Relaxed structures from a DFT study of interstitial H near the interface of GeO2 on Ge(001)

They can include metastable forms and reference structures, such as a clean host or a free molecule. Learned potentials proposed many of the starting structures, and made any amorphous part.

A periodic cell (Ge124H7O63, charge +1), relaxed in r2SCAN:
194
Lattice="11.3532 0 0 0 11.3532 0 0.4811 -0.3806 28.5721" pbc="T T T"
H 4.361 9.262 0.043
O 5.024 4.806 0.09
O 5.796 0.555 0.586
O 3.17 2.812 0.813
O 8.586 8.216 0.779
H 11.16 5.415 1.015
Ge 7.222 1.357 1.295
Ge 2.035 7.424 1.261
Ge 9.77 9.461 1.292
Ge 1.975 1.635 1.422
Ge 4.293 4.014 1.493
Ge 10.191 4.343 1.507
Ge 3.869 9.15 1.467
Ge 7.461 7.09 1.634
Ge 0.205 8.386 2.637
Ge 8.614 11.177 2.629
Ge 0.189 2.737 2.736
Ge 2.957 5.626 2.72
Ge 3.061 11.163 2.684
Ge 5.926 2.775 2.814
Ge 5.743 8.333 2.832
Ge 8.755 5.58 3.005
Ge 4.498 1.241 4.136
Ge 10.083 1.248 4.068
Ge 7.197 9.838 4.138
Ge 1.532 9.868 4.132
Ge 1.571 4.185 4.162
Ge 10.227 7.034 4.244
Ge 7.27 4.157 4.295
Ge 4.402 6.897 4.258
Ge 3.028 2.711 5.511
Ge 8.689 8.451 5.546
Ge 8.72 2.676 5.575
Ge 2.969 8.412 5.566
Ge 0.123 11.244 5.574
Ge 5.857 11.222 5.624
Ge 5.823 5.534 5.688
Ge 0.233 5.578 5.651
Ge 1.581 1.322 6.953
Ge 7.305 1.263 7.011
Ge 4.398 4.101 7.041
Ge 10.144 4.119 6.985
Ge 7.269 7.026 6.983
Ge 4.407 9.809 7.006
Ge 10.078 9.832 7.029
Ge 1.619 6.996 7.064
Ge 8.742 5.619 8.34
Ge 2.982 -0.101 8.387
Ge 5.817 2.637 8.392
Ge 0.196 2.72 8.429
Ge 0.154 8.405 8.439
Ge 5.859 8.421 8.437
Ge 3.01 5.546 8.479
Ge 8.692 11.237 8.483
Ge 7.503 3.941 9.58
Ge 1.582 9.841 9.829
Ge 4.389 1.281 9.859
Ge 10.16 1.286 9.873
Ge 1.572 4.138 9.892
Ge 4.398 7.041 9.862
Ge 10.089 6.984 9.872
Ge 7.243 9.836 9.895
H 6.544 4.827 10.597
Ge 0.207 -0.135 11.288
Ge 5.774 -0.122 11.293
Ge 3.002 2.716 11.299
Ge 8.762 2.733 11.272
Ge 11.501 5.57 11.289
Ge 8.668 8.409 11.296
Ge 2.991 8.467 11.278
Ge 5.61 5.787 11.567
Ge 7.183 1.402 12.581
Ge 1.619 1.263 12.734
Ge 1.574 7.021 12.657
Ge 10.125 9.82 12.698
Ge 4.34 4.122 12.822
Ge 10.106 4.181 12.756
Ge 7.273 7.045 12.81
Ge 4.374 9.848 12.789
Ge 8.619 -0.018 13.898
Ge 11.561 2.696 14.1
Ge 2.917 5.624 14.145
Ge 11.573 8.399 14.149
Ge 5.848 2.727 14.174
Ge 8.681 5.601 14.202
Ge 5.768 8.414 14.207
Ge 2.983 -0.103 14.296
Ge 10.059 1.254 15.386
Ge 7.316 9.901 15.353
Ge 1.597 4.118 15.541
Ge 7.246 4.173 15.595
Ge 10.183 6.976 15.598
Ge 4.513 1.27 15.681
Ge 4.263 7.033 15.653
Ge 1.552 9.785 15.749
Ge 9.162 8.958 16.6
Ge 10.885 10.777 16.746
Ge 8.931 2.876 16.803
Ge 6.02 -0.204 16.942
Ge 3.325 3.041 16.946
Ge 11.332 5.27 16.942
Ge 5.631 5.471 16.913
O 10.05 4.121 17.332
Ge 2.944 8.415 17.312
O 4.479 4.265 17.541
H 6.891 0.656 17.853
O 6.375 6.458 18.192
O 8.395 8.84 18.203
O 8.451 2.149 18.346
H 0.563 5.623 18.288
O 10.795 0.177 18.361
O 2.514 2.469 18.408
Ge 4.701 9.732 18.419
O 2.081 7.436 18.586
O 3.951 -0.255 19.259
O 10.674 7.51 19.345
O 6.749 3.917 19.568
Ge 9.194 8.409 19.698
O 5.505 8.751 19.666
O 1.103 9.753 19.676
Ge 8.25 3.023 19.842
Ge 6.354 7.225 19.774
Ge 0.954 8.016 19.816
Ge 11.072 10.806 19.922
Ge 2.608 2.963 20.086
O 9.647 4 20.176
O 3.858 4.157 20.3
O 1.129 3.781 20.477
O 7.958 7.467 20.472
O 9.715 9.86 20.535
Ge 5.515 4.407 20.735
Ge 3.969 0.234 20.927
O 11.492 0.751 20.969
O 5.634 6.136 20.951
O 2.849 1.556 21.084
O 8.046 1.912 21.17
O 5.6 0.712 21.332
Ge 10.963 3.903 21.321
O 1.253 7.603 21.485
O 3.506 10.219 21.89
Ge 6.578 1.915 22.127
O 10.883 5.448 22.083
O 5.895 3.531 22.2
O 10.698 2.762 22.608
O 5.696 8.412 22.58
Ge 11.23 1.102 22.662
Ge 0.43 6.741 22.786
O 10.041 -0.003 23.242
Ge 4.428 9.493 23.179
O 3.42 2.812 23.593
O 10.456 7.575 23.617
O 1.28 0.968 23.698
O 7.717 6.424 23.706
O 6.992 1.52 23.756
Ge 6.126 7.177 23.776
O 1.711 6.251 23.878
H 3.94 3.525 23.985
O 4.683 6.139 23.959
O 3.23 8.624 24.106
O 5.024 10.827 24.143
Ge 3.194 6.933 24.541
Ge 2.116 2.223 24.586
Ge 9.252 6.73 24.605
O 7.924 10.343 24.632
Ge 6.562 0.09 24.652
Ge 9.522 -0.283 24.896
O 1.026 3.553 24.879
O 10.063 5.25 25.09
O 6.036 8.237 25.182
O 10.489 9.78 25.544
H 9.5 0.965 25.753
O 2.822 1.505 26.015
Ge 11.254 4.307 25.962
O 8.749 7.626 26.039
O 6.415 0.669 26.299
O 3.093 6.699 26.276
Ge 7.105 8.012 26.531
O 1.717 10.166 26.471
O 10.397 2.996 26.768
O 11.803 7.719 26.904
Ge 11.533 9.44 26.872
Ge 2.663 0.138 27.069
O 0.858 5.098 27.21
O 6.397 6.603 27.279
Ge 1.736 6.621 27.406
O 6.918 9.447 27.517
O 4.198 10.759 27.488
O 8.136 4.344 27.626
Ge 5.94 10.925 27.558
Ge 9.369 3.213 28.182
Ge 6.962 5.395 28.414
O 10.816 9.913 28.405
O 1.776 0.643 28.494
O 8.614 1.643 28.499

A periodic cell (Ge124H7O63, charge +1), relaxed in r2SCAN:
194
Lattice="11.3532 0 0 0 11.3532 0 0.4811 -0.3806 28.5721" pbc="T T T"
H 4.351 9.273 0.047
O 5.002 4.827 0.099
O 5.783 0.564 0.584
O 3.154 2.824 0.815
O 8.572 8.228 0.782
H 11.142 5.426 1.014
Ge 7.205 1.373 1.294
Ge 2.023 7.435 1.263
Ge 9.756 9.473 1.294
Ge 1.961 1.646 1.425
Ge 4.272 4.028 1.499
Ge 10.172 4.356 1.509
Ge 3.856 9.162 1.47
Ge 7.444 7.107 1.64
Ge 0.191 8.396 2.638
Ge 8.6 11.196 2.625
Ge 0.169 2.747 2.735
Ge 2.933 5.637 2.727
Ge 3.049 11.174 2.688
Ge 5.908 2.788 2.815
Ge 5.729 8.352 2.84
Ge 8.737 5.594 3.008
Ge 4.484 1.253 4.14
Ge 10.066 1.259 4.072
Ge 1.518 9.878 4.134
Ge 7.179 9.87 4.139
Ge 1.538 4.198 4.169
Ge 10.213 7.045 4.246
Ge 7.253 4.169 4.297
Ge 4.386 6.908 4.257
Ge 3 2.718 5.503
Ge 8.68 8.481 5.529
Ge 8.702 2.688 5.578
Ge 2.954 8.42 5.566
Ge 0.107 11.253 5.576
Ge 5.847 11.25 5.642
Ge 5.804 5.545 5.688
Ge 0.197 5.582 5.67
Ge 1.557 1.334 6.957
Ge 7.296 1.298 7.037
Ge 4.365 4.106 7.031
Ge 10.095 4.13 7.012
Ge 7.25 7.07 6.954
Ge 4.39 9.825 7.003
Ge 10.065 9.844 7.034
Ge 1.601 7.002 7.063
Ge 8.687 5.654 8.331
Ge 2.965 -0.096 8.384
Ge 0.18 2.741 8.439
Ge 5.79 2.662 8.407
Ge 0.142 8.405 8.442
Ge 5.829 8.424 8.43
Ge 8.67 -0.113 8.491
Ge 3.001 5.563 8.476
Ge 7.031 4.388 9.604
Ge 1.604 9.811 9.828
Ge 10.194 1.244 9.868
Ge 4.37 1.283 9.857
Ge 1.582 4.135 9.895
Ge 4.432 6.999 9.875
Ge 10.07 6.981 9.869
Ge 7.237 9.818 9.892
H 8.246 3.603 10.412
Ge 5.761 -0.142 11.274
Ge 3.009 2.712 11.313
Ge 5.808 5.588 11.338
Ge 11.502 5.562 11.279
Ge 3.018 8.432 11.27
Ge 8.664 8.395 11.303
Ge 0.24 11.182 11.297
Ge 8.929 2.553 11.501
Ge 7.146 1.356 12.62
Ge 1.641 1.242 12.741
Ge 1.587 7.005 12.652
Ge 7.259 6.972 12.743
Ge 10.136 9.796 12.696
Ge 4.409 4.138 12.755
Ge 10.182 4.185 12.832
Ge 4.385 9.819 12.788
Ge 8.632 -0.053 13.908
Ge 0.262 2.666 14.147
Ge 2.968 5.603 14.103
Ge 11.588 8.378 14.149
Ge 5.842 2.733 14.183
Ge 8.685 5.601 14.197
Ge 5.79 8.354 14.167
Ge 3.005 -0.127 14.299
Ge 7.321 9.843 15.338
Ge 10.067 1.234 15.392
Ge 1.659 4.121 15.537
Ge 7.268 4.166 15.596
Ge 4.276 7.014 15.642
Ge 10.195 6.958 15.597
Ge 4.529 1.255 15.685
Ge 1.563 9.768 15.749
Ge 9.175 8.937 16.601
Ge 10.895 10.757 16.748
Ge 8.95 2.866 16.803
Ge 11.367 5.255 16.928
Ge 5.65 5.462 16.913
Ge 6.042 11.117 16.923
Ge 3.357 3.032 16.956
O 10.116 4.072 17.319
Ge 2.96 8.399 17.308
O 4.52 4.243 17.557
H 6.937 0.612 17.823
O 6.389 6.459 18.187
O 8.408 8.83 18.205
O 8.457 2.148 18.346
H 0.586 5.616 18.277
O 10.798 0.16 18.362
O 2.527 2.466 18.41
Ge 4.714 9.723 18.414
O 2.098 7.425 18.589
O 3.967 11.094 19.249
O 10.688 7.498 19.34
O 6.754 3.916 19.567
Ge 9.207 8.395 19.699
O 5.521 8.749 19.664
O 1.114 9.743 19.671
Ge 8.254 3.023 19.841
Ge 6.366 7.221 19.772
Ge 0.967 8.006 19.815
Ge 11.083 10.793 19.924
Ge 2.614 2.96 20.087
O 9.65 4.004 20.171
O 3.857 4.161 20.304
O 1.131 3.773 20.473
O 7.97 7.456 20.473
O 9.73 9.844 20.539
Ge 5.517 4.405 20.732
Ge 3.979 0.23 20.917
O 5.639 6.135 20.947
O 11.502 0.739 20.969
O 2.86 1.551 21.081
O 8.052 1.913 21.17
O 5.608 0.707 21.328
Ge 10.965 3.902 21.317
O 1.257 7.599 21.487
O 3.511 10.214 21.879
Ge 6.582 1.913 22.124
O 10.887 5.443 22.084
O 5.895 3.527 22.197
O 10.696 2.756 22.598
O 5.695 8.41 22.578
Ge 11.23 1.098 22.659
Ge 0.429 6.74 22.788
O 10.037 -0.003 23.24
Ge 4.427 9.494 23.174
O 3.41 2.82 23.596
O 10.452 7.575 23.614
O 1.278 0.968 23.698
O 7.713 6.426 23.709
O 6.994 1.521 23.754
Ge 6.123 7.179 23.778
O 1.707 6.254 23.885
H 3.93 3.531 23.991
O 4.679 6.143 23.964
O 3.227 8.628 24.102
O 5.022 10.83 24.136
Ge 3.191 6.939 24.544
Ge 2.107 2.226 24.588
Ge 9.247 6.736 24.607
O 7.92 10.346 24.634
Ge 6.558 0.093 24.65
Ge 9.518 -0.279 24.894
O 1.009 3.549 24.879
O 10.057 5.257 25.093
O 6.032 8.244 25.181
O 10.485 9.783 25.542
H 9.499 0.97 25.749
O 2.812 1.509 26.019
Ge 11.247 4.313 25.965
O 8.743 7.632 26.04
O 6.406 0.675 26.295
O 3.087 6.713 26.28
Ge 7.099 8.022 26.531
O 1.71 10.167 26.477
O 10.383 3.008 26.773
O 11.792 7.722 26.907
Ge 11.524 9.443 26.874
Ge 2.654 0.142 27.072
O 0.858 5.101 27.209
O 6.386 6.616 27.281
Ge 1.729 6.628 27.408
O 6.912 9.457 27.516
O 4.19 10.763 27.486
O 8.116 4.357 27.631
Ge 5.931 10.932 27.556
Ge 9.351 3.227 28.184
Ge 6.944 5.41 28.421
O 10.804 9.92 28.404
O 1.768 0.645 28.498
O 8.595 1.657 28.496

A periodic cell (Ge124H7O63, net moment 1 μB), relaxed in r2SCAN:
194
Lattice="11.3532 0 0 0 11.3532 0 0.4811 -0.3806 28.5721" pbc="T T T"
O 5.021 4.806 0.104
H 4.36 9.269 0.057
O 5.789 0.561 0.582
O 3.171 2.808 0.818
O 8.585 8.214 0.786
H 11.155 5.41 1.016
Ge 7.217 1.357 1.304
Ge 2.038 7.424 1.277
Ge 9.767 9.46 1.309
Ge 1.977 1.634 1.439
Ge 4.29 4.01 1.51
Ge 10.191 4.342 1.526
Ge 3.872 9.153 1.483
Ge 7.46 7.096 1.657
Ge 8.607 11.177 2.641
Ge 2.951 5.619 2.737
Ge 0.203 8.382 2.651
Ge 3.062 11.162 2.703
Ge 0.19 2.733 2.755
Ge 5.926 2.772 2.829
Ge 5.743 8.339 2.856
Ge 8.752 5.578 3.023
Ge 10.077 1.245 4.082
Ge 1.532 9.861 4.146
Ge 4.503 1.237 4.155
Ge 1.565 4.182 4.189
Ge 7.196 9.847 4.164
Ge 7.272 4.149 4.315
Ge 4.405 6.886 4.271
Ge 10.228 7.03 4.263
Ge 3.037 2.709 5.53
Ge 8.722 2.67 5.602
Ge 2.972 8.401 5.576
Ge 8.689 8.448 5.561
Ge 0.116 11.237 5.582
Ge 5.823 5.524 5.709
Ge 0.215 5.566 5.682
Ge 5.866 11.236 5.66
Ge 1.574 1.317 6.951
Ge 10.115 4.125 7.029
Ge 7.28 7.016 6.994
Ge 4.407 9.803 7.013
Ge 10.074 9.833 7.046
Ge 7.296 1.294 7.06
Ge 4.412 4.079 7.072
Ge 1.618 6.987 7.074
Ge 2.977 -0.105 8.38
Ge 0.203 2.719 8.435
Ge 8.676 5.575 8.396
Ge 0.155 8.395 8.448
Ge 5.847 8.392 8.436
Ge 5.865 2.689 8.481
Ge 3.023 5.545 8.486
Ge 8.688 11.238 8.503
Ge 4.402 1.25 9.842
Ge 7.303 4.162 9.838
Ge 1.607 9.814 9.824
Ge 10.173 1.289 9.879
Ge 1.604 4.114 9.9
Ge 4.468 6.958 9.888
Ge 10.091 6.954 9.853
Ge 7.264 9.78 9.89
Ge 8.79 2.786 11.235
Ge 3.052 2.697 11.319
Ge 5.865 5.516 11.312
Ge 11.512 5.551 11.278
Ge 3.025 8.412 11.256
Ge 8.687 8.363 11.3
Ge 5.768 11.142 11.271
Ge 0.225 11.199 11.28
H 5.964 2.618 11.482
Ge 6.932 1.65 12.351
Ge 1.577 7.011 12.634
Ge 1.633 1.254 12.722
Ge 7.235 6.964 12.728
Ge 10.116 9.821 12.679
Ge 4.413 4.161 12.779
Ge 10.129 4.163 12.755
Ge 4.373 9.799 12.782
Ge 8.566 0.026 13.784
Ge 11.58 2.687 14.096
Ge 2.943 5.626 14.103
Ge 11.571 8.389 14.13
Ge 8.673 5.593 14.163
Ge 5.779 8.353 14.164
Ge 2.998 -0.115 14.279
Ge 5.811 2.753 14.256
Ge 10.02 1.259 15.324
Ge 7.298 9.903 15.264
Ge 1.615 4.136 15.507
Ge 7.26 4.189 15.614
Ge 4.251 7.032 15.639
Ge 10.162 6.97 15.561
Ge 4.497 1.257 15.709
Ge 1.543 9.788 15.715
Ge 9.141 8.971 16.543
Ge 10.866 10.791 16.693
Ge 8.951 2.882 16.796
Ge 11.34 5.277 16.91
Ge 5.62 5.475 16.915
Ge 6.033 11.117 16.913
Ge 3.309 3.05 16.952
O 10.11 4.084 17.342
Ge 2.933 8.425 17.295
O 4.483 4.255 17.551
H 6.925 0.609 17.82
O 6.352 6.456 18.209
O 8.375 8.85 18.155
O 10.809 0.189 18.317
O 8.466 2.148 18.341
H 0.571 5.655 18.252
O 2.48 2.508 18.421
Ge 4.696 9.732 18.402
O 2.078 7.46 18.594
O 3.959 -0.244 19.246
O 10.661 7.543 19.326
O 6.753 3.912 19.572
Ge 9.175 8.443 19.653
O 5.479 8.756 19.672
O 1.095 9.777 19.7
Ge 8.256 3.019 19.833
Ge 6.343 7.239 19.777
Ge 0.94 8.038 19.809
Ge 11.06 10.835 19.886
Ge 2.607 2.98 20.098
O 9.647 4.002 20.183
O 3.864 4.168 20.314
O 1.143 3.803 20.539
O 7.952 7.505 20.454
O 9.686 9.903 20.483
Ge 5.525 4.413 20.738
Ge 3.971 0.239 20.913
O 11.465 0.782 20.942
O 5.657 6.14 20.971
O 2.854 1.561 21.081
O 8.05 1.908 21.165
O 5.601 0.711 21.336
Ge 10.953 3.908 21.337
O 1.228 7.605 21.478
O 3.507 10.226 21.884
Ge 6.583 1.916 22.122
O 10.858 5.448 22.108
O 5.903 3.532 22.203
Ge 11.223 1.104 22.645
O 10.673 2.758 22.616
O 5.697 8.418 22.583
Ge 0.416 6.747 22.785
O 10.058 -0.025 23.231
Ge 4.425 9.501 23.173
O 3.411 2.827 23.601
O 10.449 7.583 23.628
O 1.28 0.977 23.675
O 7.711 6.426 23.71
O 6.998 1.519 23.752
Ge 6.121 7.179 23.777
O 1.705 6.26 23.871
H 3.925 3.54 24.002
O 4.675 6.146 23.957
O 3.227 8.631 24.098
O 5.026 10.83 24.14
Ge 3.186 6.941 24.54
Ge 6.565 0.091 24.649
Ge 2.102 2.227 24.583
Ge 9.245 6.733 24.611
O 7.927 10.344 24.62
Ge 9.527 -0.285 24.885
O 1.005 3.55 24.877
O 10.053 5.253 25.098
O 6.031 8.234 25.188
O 10.48 9.781 25.556
H 9.506 0.974 25.725
O 2.803 1.505 26.013
Ge 11.245 4.31 25.971
O 8.742 7.628 26.044
O 6.421 0.668 26.295
O 3.087 6.707 26.273
Ge 7.097 8.008 26.54
O 1.706 10.174 26.473
O 10.388 3.002 26.778
O 11.804 7.72 26.901
Ge 11.528 9.44 26.883
Ge 2.658 0.141 27.076
O 0.863 5.1 27.206
O 6.394 6.6 27.29
Ge 1.738 6.626 27.418
O 6.918 9.451 27.513
O 4.198 10.758 27.466
O 8.134 4.35 27.643
Ge 5.937 10.927 27.558
Ge 9.366 3.217 28.202
Ge 6.959 5.398 28.439
O 10.813 9.91 28.415
O 1.78 0.641 28.504
O 8.606 1.645 28.504

A periodic cell (Ge124H7O63, net moment 1 μB), relaxed in r2SCAN:
194
Lattice="11.3532 0 0 0 11.3532 0 0.4811 -0.3806 28.5721" pbc="T T T"
H 4.378 9.283 0.048
O 5.039 4.826 0.072
O 5.809 0.574 0.587
O 3.184 2.845 0.799
O 8.599 8.244 0.77
H 11.165 5.438 1.006
Ge 7.232 1.384 1.303
Ge 2.05 7.452 1.272
Ge 9.781 9.49 1.294
Ge 1.991 1.671 1.423
Ge 4.308 4.045 1.484
Ge 10.202 4.37 1.52
Ge 3.884 9.182 1.473
Ge 7.474 7.127 1.643
Ge 0.215 8.418 2.638
Ge 8.63 11.208 2.633
Ge 0.206 2.766 2.744
Ge 2.979 5.652 2.721
Ge 3.074 11.198 2.684
Ge 5.939 2.815 2.809
Ge 5.759 8.372 2.842
Ge 8.765 5.613 3.011
Ge 4.511 1.285 4.13
Ge 10.095 1.279 4.075
Ge 1.544 9.9 4.13
Ge 1.592 4.216 4.166
Ge 10.243 7.066 4.247
Ge 7.211 9.881 4.152
Ge 7.283 4.188 4.302
Ge 4.422 6.926 4.26
Ge 3.041 2.738 5.519
Ge 8.702 8.478 5.548
Ge 5.879 -0.059 5.622
Ge 8.735 2.708 5.583
Ge 0.25 5.607 5.646
Ge 2.984 8.445 5.557
Ge 0.134 11.271 5.578
Ge 5.834 5.561 5.697
Ge 1.586 1.347 6.962
Ge 7.308 1.332 7.043
Ge 10.162 4.158 6.983
Ge 7.294 7.048 6.986
Ge 4.42 9.876 6.972
Ge 10.088 9.862 7.034
Ge 4.414 4.115 7.052
Ge 1.637 7.025 7.057
Ge 8.735 5.604 8.344
Ge 2.992 -0.077 8.389
Ge 0.196 2.746 8.43
Ge 0.167 8.422 8.433
Ge 5.861 8.477 8.379
Ge 8.692 -0.083 8.479
Ge 5.858 2.726 8.453
Ge 3.027 5.571 8.471
Ge 7.351 4.187 9.751
Ge 10.093 6.994 9.845
Ge 4.46 7.07 9.799
Ge 1.599 9.843 9.83
Ge 4.405 1.31 9.851
Ge 10.132 1.334 9.88
Ge 1.587 4.155 9.894
Ge 7.25 9.849 9.88
Ge 6.102 5.8 11.029
Ge 8.699 2.799 11.25
Ge 5.771 -0.121 11.278
Ge 11.54 -0.132 11.271
Ge 2.952 2.661 11.301
Ge 11.487 5.567 11.275
Ge 3.026 8.438 11.263
Ge 8.69 8.425 11.279
H 5.145 4.811 12.003
Ge 7.175 1.402 12.571
Ge 1.579 6.999 12.636
Ge 1.593 1.225 12.74
Ge 10.099 4.161 12.747
Ge 7.299 7.028 12.736
Ge 10.127 9.824 12.686
Ge 4.381 9.832 12.775
Ge 4.152 3.908 13.019
Ge 8.603 -0.032 13.886
Ge 11.545 2.675 14.094
Ge 5.764 8.347 14.144
Ge 11.569 8.378 14.127
Ge 5.822 2.633 14.229
Ge 2.861 5.598 14.18
Ge 8.668 5.583 14.17
Ge 2.978 -0.141 14.293
Ge 7.298 9.844 15.31
Ge 10.038 1.241 15.38
Ge 1.551 4.089 15.57
Ge 7.218 4.154 15.571
Ge 4.25 7.01 15.639
Ge 10.172 6.951 15.577
Ge 4.501 1.195 15.727
Ge 1.538 9.754 15.74
Ge 9.151 8.934 16.571
Ge 10.872 10.759 16.728
Ge 8.89 2.857 16.793
Ge 3.305 3.003 16.943
Ge 5.609 5.443 16.904
Ge 6.022 11.057 16.943
Ge 11.278 5.239 16.956
Ge 2.919 8.375 17.301
O 9.952 4.139 17.355
O 4.467 4.225 17.532
H 6.906 0.56 17.847
O 6.341 6.421 18.204
O 8.381 8.813 18.18
O 8.434 2.115 18.342
H 0.499 5.598 18.306
O 10.799 0.158 18.35
O 2.491 2.452 18.419
Ge 4.679 9.679 18.416
O 2.062 7.402 18.593
O 3.94 11.062 19.251
O 10.653 7.49 19.361
O 6.753 3.895 19.573
Ge 9.173 8.398 19.68
O 5.461 8.707 19.688
O 1.089 9.727 19.69
Ge 8.254 2.998 19.831
Ge 6.335 7.197 19.778
Ge 0.938 7.988 19.816
Ge 11.062 10.788 19.91
Ge 2.608 2.944 20.091
O 9.651 3.973 20.18
O 3.861 4.138 20.298
O 1.14 3.767 20.516
O 7.941 7.461 20.466
O 9.691 9.855 20.514
Ge 5.518 4.381 20.737
Ge 3.971 0.208 20.913
O 11.488 0.732 20.962
O 5.644 6.106 20.975
O 2.861 1.536 21.086
O 8.053 1.887 21.163
O 5.605 0.677 21.323
Ge 10.959 3.884 21.332
O 1.248 7.574 21.486
O 3.503 10.207 21.896
Ge 6.583 1.883 22.114
O 10.874 5.423 22.106
O 5.892 3.494 22.199
O 10.685 2.737 22.612
O 5.697 8.4 22.582
Ge 11.229 1.082 22.654
Ge 0.428 6.723 22.79
O 10.044 -0.027 23.238
Ge 4.429 9.484 23.18
O 3.402 2.828 23.579
O 10.457 7.568 23.615
O 1.279 0.963 23.694
O 7.006 1.495 23.743
O 7.718 6.417 23.717
Ge 6.127 7.169 23.782
O 1.71 6.242 23.887
H 3.934 3.524 23.984
O 4.685 6.132 23.968
O 3.231 8.615 24.106
O 5.031 10.817 24.142
Ge 3.195 6.926 24.548
Ge 2.108 2.226 24.578
Ge 9.254 6.732 24.611
O 7.932 10.331 24.643
Ge 6.569 0.078 24.654
Ge 9.531 -0.292 24.896
O 1.012 3.548 24.875
O 10.065 5.256 25.102
O 6.039 8.24 25.181
O 10.51 9.779 25.539
H 9.511 0.962 25.744
O 2.83 1.513 26.002
Ge 11.26 4.314 25.972
O 8.756 7.643 26.035
O 6.422 0.678 26.291
O 3.103 6.702 26.282
Ge 7.112 8.029 26.531
O 1.73 10.183 26.475
O 10.404 3.007 26.78
O 0.468 7.729 26.904
Ge 11.549 9.449 26.876
Ge 2.672 0.158 27.074
O 0.877 5.106 27.206
O 6.41 6.621 27.28
Ge 1.751 6.632 27.422
O 6.93 9.468 27.508
O 4.209 10.781 27.485
O 8.158 4.378 27.633
Ge 5.95 10.944 27.564
Ge 9.38 3.236 28.198
Ge 6.977 5.422 28.427
O 10.825 9.936 28.398
O 1.787 0.676 28.492
O 8.612 1.669 28.496
